Relaxed structures: CdAl4P4Te

In CdAl4P4Te, every P atom was replaced by N, As or Sb. Each began in the structure of CdAl4P4Te, and the atoms and the lattice relaxed within its symmetry.

CdAl4P4Te (R3m), relaxed in mBEEF (VASP):
{"group": "R3m", "cell": {"a": 3.955, "c": 50.13}, "sites": [["Al", "3a", 0, 0, 0.2034], ["Al", "3a", 0, 0, 0.4125], ["Al", "3a", 0, 0, 0.599], ["Al", "3a", 0, 0, 0.8078], ["Cd", "3a", 0, 0, 0.9965], ["P", "3a", 0, 0, 0.1559], ["P", "3a", 0, 0, 0.5515], ["P", "3a", 0, 0, 0.7604], ["P", "3a", 0, 0, 0.9468], ["Te", "3a", 0, 0, 0.3606]]}

CdAl4N4Te (R3m), relaxed in PBEsol (our DFT code):
{"group": "R3m", "cell": {"a": 3.121, "c": 50.381}, "sites": [["Al", "3a", 0, 0, 0.1998], ["Al", "3a", 0, 0, 0.4334], ["Al", "3a", 0, 0, 0.583], ["Al", "3a", 0, 0, 0.8167], ["Cd", "3a", 0, 0, 0.9714], ["N", "3a", 0, 0, 0.1612], ["N", "3a", 0, 0, 0.5443], ["N", "3a", 0, 0, 0.778], ["N", "3a", 0, 0, 0.9267], ["Te", "3a", 0, 0, 0.3799]]}

CdAl4N4Te (R3m), relaxed in mBEEF (VASP):
{"group": "R3m", "cell": {"a": 3.109, "c": 52.103}, "sites": [["Al", "3a", 0, 0, 0.1823], ["Al", "3a", 0, 0, 0.4196], ["Al", "3a", 0, 0, 0.5636], ["Al", "3a", 0, 0, 0.801], ["Cd", "3a", 0, 0, 0.0323], ["N", "3a", 0, 0, 0.0764], ["N", "3a", 0, 0, 0.2197], ["N", "3a", 0, 0, 0.4571], ["N", "3a", 0, 0, 0.8384], ["Te", "3a", 0, 0, 0.6151]]}

CdAl4N4Te (R3m), relaxed in HSE06 (our DFT code):
{"group": "R3m", "cell": {"a": 3.119, "c": 51.435}, "sites": [["Al", "3a", 0, 0, 0.1993], ["Al", "3a", 0, 0, 0.4354], ["Al", "3a", 0, 0, 0.5813], ["Al", "3a", 0, 0, 0.8174], ["Cd", "3a", 0, 0, 0.9688], ["N", "3a", 0, 0, 0.1614], ["N", "3a", 0, 0, 0.5434], ["N", "3a", 0, 0, 0.7795], ["N", "3a", 0, 0, 0.9248], ["Te", "3a", 0, 0, 0.383]]}

CdAl4N4Te (R3m), relaxed in LDA (CP2K):
{"group": "R3m", "cell": {"a": 3.096, "c": 49.562}, "sites": [["Al", "3a", 0, 0, 0.1999], ["Al", "3a", 0, 0, 0.433], ["Al", "3a", 0, 0, 0.5834], ["Al", "3a", 0, 0, 0.8165], ["Cd", "3a", 0, 0, 0.9725], ["N", "3a", 0, 0, 0.161], ["N", "3a", 0, 0, 0.5444], ["N", "3a", 0, 0, 0.7776], ["N", "3a", 0, 0, 0.9271], ["Te", "3a", 0, 0, 0.3789]]}

CdAl4As4Te (R3m), relaxed in mBEEF (VASP):
{"group": "R3m", "cell": {"a": 4.09, "c": 51.424}, "sites": [["Al", "3a", 0, 0, 0.193], ["Al", "3a", 0, 0, 0.3999], ["Al", "3a", 0, 0, 0.5893], ["Al", "3a", 0, 0, 0.7965], ["As", "3a", 0, 0, 0.0517], ["As", "3a", 0, 0, 0.241], ["As", "3a", 0, 0, 0.4479], ["As", "3a", 0, 0, 0.8445], ["Cd", "3a", 0, 0, 0.0016], ["Te", "3a", 0, 0, 0.6401]]}

CdAl4As4Te (R3m), relaxed in HSE06 (our DFT code):
{"group": "R3m", "cell": {"a": 4.093, "c": 51.499}, "sites": [["Al", "3a", 0, 0, 0.2035], ["Al", "3a", 0, 0, 0.4107], ["Al", "3a", 0, 0, 0.6], ["Al", "3a", 0, 0, 0.8071], ["As", "3a", 0, 0, 0.1555], ["As", "3a", 0, 0, 0.552], ["As", "3a", 0, 0, 0.759], ["As", "3a", 0, 0, 0.9482], ["Cd", "3a", 0, 0, 0.9983], ["Te", "3a", 0, 0, 0.36]]}

CdAl4As4Te (R3m), relaxed in LDA (CP2K):
{"group": "R3m", "cell": {"a": 4.059, "c": 50.893}, "sites": [["Al", "3a", 0, 0, 0.1929], ["Al", "3a", 0, 0, 0.3996], ["Al", "3a", 0, 0, 0.5894], ["Al", "3a", 0, 0, 0.7963], ["As", "3a", 0, 0, 0.0517], ["As", "3a", 0, 0, 0.2412], ["As", "3a", 0, 0, 0.4479], ["As", "3a", 0, 0, 0.8445], ["Cd", "3a", 0, 0, 0.0017], ["Te", "3a", 0, 0, 0.6404]]}

CdAl4Sb4Te (R3m), relaxed in r2SCAN (our DFT code):
{"group": "R3m", "cell": {"a": 4.401, "c": 54.459}, "sites": [["Al", "3a", 0, 0, 0.1947], ["Al", "3a", 0, 0, 0.3975], ["Al", "3a", 0, 0, 0.5931], ["Al", "3a", 0, 0, 0.7961], ["Cd", "3a", 0, 0, 0.9977], ["Sb", "3a", 0, 0, 0.0484], ["Sb", "3a", 0, 0, 0.2441], ["Sb", "3a", 0, 0, 0.4469], ["Sb", "3a", 0, 0, 0.8454], ["Te", "3a", 0, 0, 0.6415]]}

CdAl4Sb4Te (R3m), relaxed in mBEEF (VASP):
{"group": "R3m", "cell": {"a": 4.401, "c": 54.381}, "sites": [["Al", "3a", 0, 0, 0.1948], ["Al", "3a", 0, 0, 0.3975], ["Al", "3a", 0, 0, 0.5932], ["Al", "3a", 0, 0, 0.7961], ["Cd", "3a", 0, 0, 0.9977], ["Sb", "3a", 0, 0, 0.0483], ["Sb", "3a", 0, 0, 0.2441], ["Sb", "3a", 0, 0, 0.4468], ["Sb", "3a", 0, 0, 0.8455], ["Te", "3a", 0, 0, 0.6416]]}

CdAl4Sb4Te (R3m), relaxed in HSE06 (our DFT code):
{"group": "R3m", "cell": {"a": 4.397, "c": 54.401}, "sites": [["Al", "3a", 0, 0, 0.1947], ["Al", "3a", 0, 0, 0.3976], ["Al", "3a", 0, 0, 0.5931], ["Al", "3a", 0, 0, 0.7962], ["Cd", "3a", 0, 0, 0.9976], ["Sb", "3a", 0, 0, 0.0485], ["Sb", "3a", 0, 0, 0.2441], ["Sb", "3a", 0, 0, 0.4469], ["Sb", "3a", 0, 0, 0.8455], ["Te", "3a", 0, 0, 0.6415]]}

CdAl4Sb4Te (R3m), relaxed in LDA (CP2K):
{"group": "R3m", "cell": {"a": 4.347, "c": 53.679}, "sites": [["Al", "3a", 0, 0, 0.1948], ["Al", "3a", 0, 0, 0.3973], ["Al", "3a", 0, 0, 0.5932], ["Al", "3a", 0, 0, 0.7961], ["Cd", "3a", 0, 0, 0.9976], ["Sb", "3a", 0, 0, 0.0483], ["Sb", "3a", 0, 0, 0.2442], ["Sb", "3a", 0, 0, 0.4468], ["Sb", "3a", 0, 0, 0.8454], ["Te", "3a", 0, 0, 0.6419]]}

CdAl4As4Te (R3m), held on the lattice of CdAl4P4Te, relaxed in r2SCAN (our DFT code):
{"group": "R3m", "cell": {"a": 3.963, "c": 50.265}, "sites": [["Al", "3a", 0, 0, 0.1929], ["Al", "3a", 0, 0, 0.4001], ["Al", "3a", 0, 0, 0.5891], ["Al", "3a", 0, 0, 0.7965], ["As", "3a", 0, 0, 0.052], ["As", "3a", 0, 0, 0.2408], ["As", "3a", 0, 0, 0.448], ["As", "3a", 0, 0, 0.8444], ["Cd", "3a", 0, 0, 0.0023], ["Te", "3a", 0, 0, 0.6397]]}

CdAl4As4Te (R3m), held on the lattice of CdAl4P4Te, relaxed in PBEsol (our DFT code):
{"group": "R3m", "cell": {"a": 3.953, "c": 50.034}, "sites": [["Al", "3a", 0, 0, 0.2036], ["Al", "3a", 0, 0, 0.4107], ["Al", "3a", 0, 0, 0.6002], ["Al", "3a", 0, 0, 0.8071], ["As", "3a", 0, 0, 0.1556], ["As", "3a", 0, 0, 0.5521], ["As", "3a", 0, 0, 0.759], ["As", "3a", 0, 0, 0.9483], ["Cd", "3a", 0, 0, 0.9979], ["Te", "3a", 0, 0, 0.36]]}

CdAl4As4Te (R3m), held on the lattice of CdAl4P4Te, relaxed in mBEEF (VASP):
{"group": "R3m", "cell": {"a": 3.955, "c": 50.129}, "sites": [["Al", "3a", 0, 0, 0.1929], ["Al", "3a", 0, 0, 0.4], ["Al", "3a", 0, 0, 0.5893], ["Al", "3a", 0, 0, 0.7965], ["As", "3a", 0, 0, 0.0518], ["As", "3a", 0, 0, 0.2409], ["As", "3a", 0, 0, 0.4479], ["As", "3a", 0, 0, 0.8444], ["Cd", "3a", 0, 0, 0.002], ["Te", "3a", 0, 0, 0.6399]]}

CdAl4As4Te (R3m), held on the lattice of CdAl4P4Te, relaxed in HSE06 (our DFT code):
{"group": "R3m", "cell": {"a": 3.96, "c": 50.231}, "sites": [["Al", "3a", 0, 0, 0.2035], ["Al", "3a", 0, 0, 0.4109], ["Al", "3a", 0, 0, 0.5999], ["Al", "3a", 0, 0, 0.8071], ["As", "3a", 0, 0, 0.1556], ["As", "3a", 0, 0, 0.552], ["As", "3a", 0, 0, 0.7592], ["As", "3a", 0, 0, 0.9481], ["Cd", "3a", 0, 0, 0.9979], ["Te", "3a", 0, 0, 0.3603]]}

CdAl4As4Te (R3m), held on the lattice of CdAl4P4Te, relaxed in LDA (CP2K):
{"group": "R3m", "cell": {"a": 3.927, "c": 49.696}, "sites": [["Al", "3a", 0, 0, 0.1929], ["Al", "3a", 0, 0, 0.3999], ["Al", "3a", 0, 0, 0.5892], ["Al", "3a", 0, 0, 0.7964], ["As", "3a", 0, 0, 0.052], ["As", "3a", 0, 0, 0.2409], ["As", "3a", 0, 0, 0.4479], ["As", "3a", 0, 0, 0.8444], ["Cd", "3a", 0, 0, 0.0022], ["Te", "3a", 0, 0, 0.6399]]}
